Relaxed structures: amorphous Si63B21K16 oxide

A learned potential made each cell by melting and quenching, and DFT then relaxed it at 0 K.

A cell of the glass, with its volume free (B8K6O63Si24), relaxed in r2SCAN+rVV10:
101
Lattice="11.5954 0 0 0 11.5954 0 0 0 11.5954" pbc="T T T"
O 0.892 1.728 0.598
Si 2.125 2.759 0.623
Si 1.835 7.485 0.765
O 8.061 9.852 0.832
O 2.963 6.375 1.17
O 1.749 4.118 1.38
O 3.375 2.118 1.517
K 7.277 2.219 1.66
O 1.311 8.088 2.221
O 9.111 0.203 2.271
K 5.662 6.739 2.315
Si 8.398 10.353 2.32
K 1.089 11.171 2.282
K 10.722 3.698 2.414
Si 2.618 5.243 2.365
B 4.065 2.851 2.464
O 3.889 4.198 2.641
O 8.059 4.323 2.827
O 9.369 9.282 3.026
O 6.938 10.355 3.027
O 1.128 5.573 3.082
O 5.027 2.232 3.222
O 10.996 1.294 3.32
B 9.921 0.597 3.403
Si 0.783 7.102 3.437
O 10.789 7.256 3.628
O 3.431 6.326 3.674
B 7.436 4.767 3.881
O 7.275 1.615 4.295
O 7.601 6.123 4.32
Si 10.133 8.597 4.252
O 4.697 10.245 4.294
Si 6.289 9.99 4.454
O 9.353 0.039 4.591
Si 5.943 2.547 4.563
O 6.445 4.088 4.626
O 6.529 8.414 4.782
O 1.435 7.426 4.894
O 11.313 9.524 4.873
O 2.031 10.124 4.861
Si 2.986 6.905 5.112
Si 8.015 0.57 5.294
Si 7.625 7.345 5.333
O 9.067 8.135 5.387
Si 3.564 9.851 5.401
B 0.918 9.652 5.546
O 3.747 8.253 5.622
O 7.018 10.896 5.59
O 5.255 1.946 5.868
O 3.04 5.838 6.316
O 8.441 1.295 6.652
O 3.829 10.798 6.669
O 7.41 6.92 6.874
O 0.987 9.457 6.911
O 4.751 3.922 7.038
O 11 1.715 7.356
Si 5.179 2.28 7.524
Si 3.983 5.226 7.481
B 4.929 11.001 7.507
Si 9.443 1.92 7.719
O 5.423 0.58 7.849
O 5.024 6.401 7.92
O 1.517 0.208 8.003
O 9.076 3.5 8.014
O 5.474 9.797 7.974
K 9.531 8.48 8.051
O 6.596 2.753 8.239
O 1.533 2.902 8.235
Si 6.586 6.566 8.225
Si 1.28 10.234 8.313
Si 0.667 1.54 8.381
O 4.014 2.286 8.722
O 3.083 4.863 8.804
Si 7.673 3.716 8.875
O 7.271 5.279 8.927
O 9.181 1.163 9.126
Si 2.846 3.281 9.134
O 11.498 10.095 9.148
O 6.739 7.849 9.213
O 2.476 9.563 9.177
Si 5.771 9.148 9.402
O 0.231 1.516 9.9
K 11.391 4.648 9.9
O 10.502 7.058 9.911
O 4.43 8.705 10.205
O 9.205 10.187 10.151
B 3.095 8.975 10.256
O 6.542 10.198 10.343
O 8.038 3.182 10.401
Si 8.871 1.773 10.589
Si 10.785 10.175 10.608
O 2.572 3.134 10.711
B 11.197 7.53 10.903
Si 7.917 10.627 11.022
O 7.897 0.645 11.264
B 11.443 1.28 11.268
O 2.437 8.674 11.428
O 10.175 2.075 11.487
O 11.121 8.841 11.45
O 11.199 11.438 11.502
O 0.617 6.762 11.563

A cell of the glass, with its volume free (B8K6O63Si24), relaxed in r2SCAN+rVV10:
101
Lattice="11.3632 0 0 0 11.3632 0 0 0 11.3632" pbc="T T T"
Si 9.3 1.446 0.145
O 9.474 6.486 0.07
O 3.466 9.172 0.312
Si 3.143 3.363 0.622
O 1.971 4.528 0.568
O 10.722 1.177 0.875
O 8.464 2.515 1.044
O 0.121 7.527 1.238
O 4.45 3.999 1.395
O 0.053 10.092 1.533
O 2.533 2.227 1.636
Si 11.078 0.196 2.114
Si 11.151 8.7 2.295
O 6.77 3.912 2.404
Si 8.199 3.182 2.504
O 5.316 1.753 2.657
Si 5.244 3.382 2.67
O 9.274 4.367 2.843
O 9.65 8.665 2.826
K 3.477 9.593 2.836
K 0.64 5.111 2.863
O 0.988 0.66 2.967
O 9.787 0.084 3.073
Si 2.232 1.687 3.123
O 7.963 6.7 3.155
O 0.878 8.538 3.496
O 7.157 9.214 3.543
O 8.283 2.101 3.683
Si 8.381 8.17 3.695
O 3.414 0.897 3.865
B 4.94 1.12 3.938
Si 8.829 5.536 3.913
O 1.664 2.946 4.016
O 4.525 3.916 4.006
O 5.464 11.106 4.104
Si 9.059 0.838 4.307
O 10.162 6.22 4.515
B 0.935 7.843 4.679
Si 6.723 10.3 4.681
O 1.977 6.956 4.812
O 7.839 4.866 5.012
O 8.009 11.228 5.038
O 5.338 1.918 5.068
O 10.222 1.317 5.313
B 4.763 3.218 5.285
O 8.73 8.099 5.29
Si 1.951 3.298 5.583
O 0.073 8.018 5.708
O 1.604 4.864 5.811
O 3.449 2.996 6.019
B 2 6.149 5.952
O 6.23 6.732 6.036
O 6.311 9.475 6.031
Si 6.717 5.167 6.146
Si 9.974 7.32 6.072
O 5.531 4.111 6.165
O 0.862 11.188 6.329
Si 11.298 1.161 6.499
O 0.945 2.421 6.499
K 4.072 0.336 6.702
O 9.9 5.878 6.888
Si 6.032 8.112 6.867
O 2.235 9.382 6.889
B 1.082 10.1 7.139
O 2.381 6.653 7.161
O 4.465 8.227 7.228
O 9.771 8.196 7.527
O 7.462 5.04 7.6
O 9.581 3.436 7.747
Si 2.935 8.117 7.662
O 10.512 1.069 7.9
Si 9.062 4.954 7.872
O 7.853 1.508 8.191
O 0.326 9.838 8.223
O 6.838 8.07 8.277
K 3.994 3.897 8.359
Si 9.338 2.019 8.478
O 5.485 1.658 8.631
B 6.629 1.034 8.694
Si 10.344 9.081 8.707
O 2.756 8.252 9.241
O 9.245 10.172 9.194
O 9.291 5.335 9.433
O 6.722 11.139 9.362
Si 6.634 7.807 9.873
O 10.767 8.251 10.044
O 9.531 2.161 10.087
Si 7.961 10.433 10.129
O 5.092 7.607 10.203
O 7.364 6.411 10.314
B 8.696 6.087 10.387
O 3.589 2.819 10.592
O 0.716 6.03 10.646
K 6.295 3.68 10.711
Si 3.557 7.984 10.666
O 7.366 9.022 10.68
K 4.227 0.264 10.786
Si 10.96 7.086 11.122
B 1.921 5.709 11.232
O 3.013 6.505 11.172
O 8.442 0.072 11.338

A cell of the glass, with its volume free (B8K6O63Si24), relaxed in r2SCAN+rVV10:
101
Lattice="11.629 0 0 0 11.629 0 0 0 11.629" pbc="T T T"
O 9.305 3.731 0.094
O 0.317 3.526 0.309
O 2.625 4.814 0.397
O 8.646 8.1 0.447
O 10.817 5.858 0.662
O 0.378 7.965 0.681
Si 10.594 4.297 0.893
O 1.201 11.153 1.182
O 6.581 2.077 1.254
O 6.359 7.319 1.359
O 6.092 4.671 1.543
Si 7.853 7.768 1.799
Si 2.733 5.391 1.911
O 4.072 6.272 1.968
Si 5.656 6.099 2.148
Si 1.045 7.893 2.149
O 2.241 8.996 2.247
K 5.683 11.264 2.154
Si 6.427 3.265 2.323
O 10.408 3.772 2.445
O 1.547 6.362 2.375
O 8.605 6.531 2.546
Si 2.063 10.622 2.516
O 7.736 9.039 2.805
O 3.265 11.536 2.84
K 1.039 1.879 2.929
O 2.758 4.095 2.892
O 7.802 3.529 3.122
O 5.147 3.024 3.284
O 0.071 8.239 3.426
Si 9.287 3.807 3.649
O 0.835 10.76 3.649
O 6.097 6.208 3.69
B 9.038 6.472 3.856
O 9.882 10.062 3.893
Si 3.852 3.634 4.014
O 6.674 0.704 4.172
Si 8.592 9.127 4.188
Si 11.43 9.656 4.189
O 9.411 5.268 4.371
O 9.1 7.619 4.592
O 9.673 2.68 4.752
O 3.052 2.545 4.921
O 4.223 4.9 4.936
Si 5.514 5.878 5.171
O 7.724 9.623 5.446
Si 6.548 1.151 5.641
O 5.032 7.255 5.811
O 11.539 9.598 5.824
B 9.189 2.216 5.965
O 6.67 5.157 6.012
O 5.379 2.274 6.094
O 7.914 1.872 6.255
Si 3.797 1.996 6.265
O 3.549 0.416 6.48
O 4.277 9.542 6.618
B 8.247 9.982 6.657
O 9.331 10.841 6.705
O 6.132 11.585 6.778
O 0.03 0.377 7.032
O 10.099 2.182 6.998
Si 10.906 10.566 6.97
Si 4.367 7.977 7.122
Si 4.644 11.005 7.128
B 11.321 1.684 7.299
B 6.989 5.576 7.33
O 7.747 6.8 7.329
O 3.208 2.799 7.566
K 0.782 6.468 7.648
O 3.137 7.224 7.715
O 7.822 9.43 7.823
O 0.59 2.521 7.91
Si 7.176 7.985 8.25
O 5.571 8.041 8.27
O 6.572 4.991 8.414
O 11.014 9.799 8.395
Si 2.042 2.425 8.633
K 6.628 2.433 8.608
O 1.981 10.026 8.672
O 4.405 11.093 8.77
O 2.285 0.976 9.246
Si 0.623 9.525 9.425
Si 2.921 11.127 9.413
O 2.082 3.499 9.843
K 4.557 5.909 9.752
O 7.621 7.882 9.801
O 0.679 8.015 9.889
O 10.107 7.076 10.214
K 8.704 10.617 10.296
O 0.801 5.682 10.39
O 0.404 10.56 10.685
O 7.243 0.994 10.844
Si 8.61 7.078 10.779
O 7.127 3.404 10.986
Si 1.416 4.35 11.042
O 2.771 10.842 11.022
O 7.98 5.63 11.095
Si 11.541 6.948 11.058
B 8.128 4.274 11.251
B 7.037 2.07 11.538
B 1.465 10.853 11.527

A cell of the glass, with its volume free (B8K6O63Si24), relaxed in r2SCAN+rVV10:
101
Lattice="11.4785 0 0 0 11.4785 0 0 0 11.4785" pbc="T T T"
O 5.732 1.458 0.025
Si 7.291 1.836 0.074
O 1.259 4.093 0.256
B 3.452 8.461 0.322
O 0.114 1.304 0.382
Si 9.285 9.303 0.811
O 3.56 5.046 0.988
O 7.895 1.564 1.548
O 3.749 8.072 1.601
O 8.544 10.492 1.611
O 9.988 8.159 1.744
Si 0.7 4.162 1.785
O 10.8 4.981 1.789
Si 0.251 1.207 1.979
B 3.078 5.308 2.24
Si 8.717 0.424 2.368
O 0.562 2.719 2.493
O 1.379 0.212 2.564
O 10.264 0.783 2.57
K 6.753 4.472 2.558
B 9.766 4.934 2.734
O 1.824 4.969 2.658
B 9.27 7.54 2.733
O 5.997 7.48 2.903
O 9.209 6.226 3.03
Si 4.35 7.494 2.966
O 3.907 5.944 3.115
O 9.319 3.909 3.399
O 8.476 8.37 3.505
O 8.079 0.301 3.863
O 3.235 1.321 4.047
Si 6.95 8.194 3.995
Si 1.998 0.197 4.109
B 4.526 1.589 4.221
O 5.496 0.627 4.287
O 4.96 2.929 4.273
O 3.931 8.218 4.327
O 6.431 9.69 4.252
O 2.732 10.233 4.359
Si 6.771 11.215 4.639
K 10.196 1.879 5.097
O 5.737 4.982 5.075
B 3.281 9.199 5.069
O 0.939 0.613 5.181
B 5.099 3.787 5.32
O 6.993 7.303 5.356
K 10.55 5.397 5.568
Si 6.587 5.921 6.102
O 7.119 11.174 6.234
O 3.218 9.067 6.411
O 7.919 5.131 6.538
O 4.707 3.461 6.602
K 8.719 8.871 6.969
O 5.059 0.952 7.176
O 9.776 3.37 7.161
O 7.117 2.72 7.273
K 2.069 0.6 7.439
O 5.73 6.298 7.4
O 10.509 7.038 7.432
Si 8.326 3.835 7.49
O 5.278 9.718 7.465
Si 6.003 11.117 7.454
Si 5.545 2.463 7.574
Si 3.869 8.765 7.951
O 2.895 7.373 8.182
O 6.761 0.023 8.837
Si 10.984 7.545 8.831
O 11.109 9.203 8.844
Si 5.937 6.81 8.925
O 3.041 9.871 8.86
O 5.248 2.681 9.144
O 8.185 4.337 9.055
O 7.464 7.391 9.132
O 4.941 8.021 9.155
O 8.855 10.525 9.21
K 11.227 4.123 9.306
B 7.933 0.016 9.513
O 11.075 0.304 9.488
O 0.778 6.78 9.492
O 1.424 2.149 9.581
Si 2.387 6.809 9.602
Si 10.414 10.352 9.735
O 4.012 0.489 9.919
O 2.817 5.24 9.902
O 5.905 5.464 9.894
O 9.912 7.267 10.046
Si 7.308 4.734 10.344
Si 3.158 10.637 10.263
Si 0.793 0.983 10.405
Si 4.601 1.886 10.413
O 8.164 0.972 10.483
Si 8.389 7.289 10.472
O 1.722 11.147 10.751
O 2.767 7.629 10.964
O 3.598 2.909 11.119
Si 2.797 4.298 11.217
O 8.049 5.885 11.234
O 7.282 3.455 11.336
O 10.387 9.939 11.305
O 3.815 9.73 11.433
O 8.106 8.54 11.461

A cell of the glass, with its volume free (B8K6O63Si24), relaxed in r2SCAN+rVV10:
101
Lattice="11.5621 0 0 0 11.5621 0 0 0 11.5621" pbc="T T T"
O 3.808 2.278 0.103
O 7.627 5.315 0.061
O 2.654 10.699 0.074
O 7.366 1.404 0.152
Si 8.555 9.13 0.354
O 5.658 10.905 0.531
O 0.415 0.314 0.721
B 11.03 1.274 0.66
O 5.74 3.874 0.883
K 10.684 5.711 0.926
O 9.53 10.224 1.13
Si 6.434 0.508 1.176
Si 1.613 10.962 1.29
Si 4.655 2.795 1.375
O 10.218 1.556 1.742
O 7.58 9.044 1.716
O 1.199 9.536 1.884
O 5.48 1.578 2.053
K 4.557 9.299 2.139
O 7.499 0.063 2.394
O 2.459 0.205 2.423
O 3.768 3.629 2.44
Si 8.439 10.307 2.39
O 10.918 8.015 2.486
B 0.365 9.082 2.935
Si 10.632 2.013 3.23
O 10.735 3.633 3.231
B 0.03 7.276 3.419
O 0.5 1.385 3.63
O 1.618 4.295 3.734
O 11.378 10.148 3.722
O 11.21 6.03 3.826
Si 1.971 0.765 3.868
Si 3.041 3.552 3.871
O 1.039 8.053 3.893
O 9.002 10.163 3.896
Si 0.097 4.537 4.223
O 2.963 1.986 4.252
O 9.574 1.605 4.388
B 10.271 10.435 4.413
K 6.093 0.622 4.641
O 4.476 9.895 4.844
O 2.125 11.254 5.041
O 3.829 4.258 5.1
O 10.359 11.077 5.64
O 11.431 4.317 5.793
Si 3.379 10.513 5.788
Si 10.123 1.108 5.875
K 4.7 7.441 6.145
O 11.403 1.943 6.325
K 11.293 7.179 6.464
Si 3.587 3.773 6.664
O 2.625 9.364 6.722
O 4.028 0.047 6.827
O 2.103 3.135 6.822
O 8.851 1.361 6.891
O 4.653 2.589 6.938
O 8.955 6.287 7.039
Si 0.488 3.386 7.086
O 4.014 5.107 7.481
O 6.363 0.907 7.622
Si 4.758 1.164 7.704
O 0.747 4.931 7.939
Si 7.903 0.678 8.019
K 8.748 3.911 7.95
B 2.222 9.298 8.009
O 8.189 10.674 8.017
B 8.652 6.867 8.155
O 1.241 8.359 8.33
O 8.632 8.246 8.392
O 11.36 2.767 8.538
O 4.67 7.01 8.83
O 6.147 9.183 8.849
Si 7.759 9.455 8.967
O 2.79 10.061 8.995
Si 4.054 5.37 9.14
O 4.232 1.232 9.232
O 8.342 6.121 9.338
O 3.511 3.727 9.423
Si 1.079 5.418 9.429
O 8.219 1.298 9.472
B 1 7.908 9.626
O 2.588 5.96 9.678
O 0.214 6.783 9.783
Si 5.343 8.103 9.792
Si 0.388 2.697 10.039
O 1.781 1.879 10.086
Si 3.355 2.3 10.106
O 5.378 5.123 10.135
O 7.078 3.184 10.175
B 7.538 1.923 10.492
O 0.618 4.268 10.515
Si 2.83 9.551 10.544
O 8.143 9.805 10.508
O 1.549 8.535 10.694
Si 7.873 6.668 10.781
O 6.512 7.542 10.787
O 4.215 8.751 10.768
O 10.893 2.06 11.098
Si 6.406 4.359 11.086
O 8.994 7.592 11.539

A cell of the glass, with its volume free (B8K6O63Si24), relaxed in r2SCAN+rVV10:
101
Lattice="11.3519 0 0 0 11.3519 0 0 0 11.3519" pbc="T T T"
O 4.318 5.837 0.092
O 9.071 10.719 0.095
O 0.414 10.92 0.079
O 0.377 3.558 0.541
O 5 10.569 0.475
Si 1.893 0.085 0.597
B 3.853 9.593 0.552
O 6.425 1.133 0.759
O 4.181 8.342 1.148
B 5.704 0.049 1.23
O 10.304 1.396 1.224
K 10.494 6.015 1.193
O 2.746 10.272 1.295
Si 4.548 6.822 1.351
O 1.563 1.38 1.559
Si 0.244 2.347 1.57
O 6.13 6.638 1.738
O 3.652 6.139 2.539
O 5.833 11.247 2.609
B 6.857 7.151 2.762
O 11.296 3.022 3.007
K 8.41 0.72 3.19
K 4.11 3.358 3.179
O 7.965 6.47 3.209
O 6.569 8.378 3.317
B 4.805 11.078 3.482
O 3.853 0.7 3.608
Si 3.519 6.399 4.145
O 1.798 10.424 4.117
O 2.883 7.888 4.333
O 4.714 10.007 4.307
O 1.777 1.837 4.379
Si 0.349 2.588 4.515
O 0.253 8.335 4.532
Si 2.563 0.448 4.56
B 8.258 6.507 4.576
Si 6.049 9.131 4.647
O 2.442 5.298 4.656
O 5 6.145 4.719
Si 1.75 8.929 4.782
O 9.598 6.662 4.872
O 10.624 1.477 5.009
O 7.404 2.04 5.074
O 7.12 10.288 5.091
B 6.236 2.395 5.372
O 0.467 3.841 5.477
O 7.327 6.404 5.526
O 5.037 2.741 5.568
Si 10.821 7.38 5.611
B 5.896 6.645 5.771
O 5.671 8.119 5.823
Si 1.507 5.011 6.005
O 2.824 0.288 6.169
O 0.534 6.334 6.184
O 1.937 9.166 6.402
O 9.095 11.302 6.45
Si 10.417 0.832 6.49
Si 7.625 10.661 6.599
O 10.368 8.322 6.868
O 0.311 11.217 6.857
Si 1.815 10.67 7.026
O 5.555 6.071 7.07
O 7.848 9.156 7.228
O 2.285 4.756 7.322
O 6.604 0.132 7.5
O 10.391 2.054 7.521
K 3.633 2.584 7.747
Si 9.18 8.569 7.919
K 5.177 8.719 8.242
Si 5.946 5.498 8.485
O 2.256 10.589 8.543
K 1.715 7.081 8.635
O 8.815 7.169 8.65
O 7.211 4.483 8.671
B 6.181 0.21 8.909
O 4.739 11.219 8.915
Si 10.596 2.493 9.048
O 4.66 4.749 9.135
O 9.502 9.637 9.12
O 6.3 1.556 9.447
O 0.727 3.022 9.367
O 9.62 3.731 9.361
O 6.345 6.768 9.484
O 6.993 10.568 9.696
Si 3.401 10.832 9.688
O 10.228 1.189 9.942
Si 8.22 4.226 9.924
Si 7.878 7.016 9.974
Si 8.319 9.893 10.255
O 0.658 5.648 10.394
Si 1.108 4.159 10.511
O 3.465 9.413 10.475
O 2.753 0.625 10.661
O 2.705 3.882 10.706
Si 4.195 4.44 10.661
O 8.397 5.665 10.724
O 7.978 8.38 10.845
Si 6.346 2.213 10.904
O 7.679 3.148 10.997
Si 10.35 0.352 11.31
O 5.114 3.236 11.261
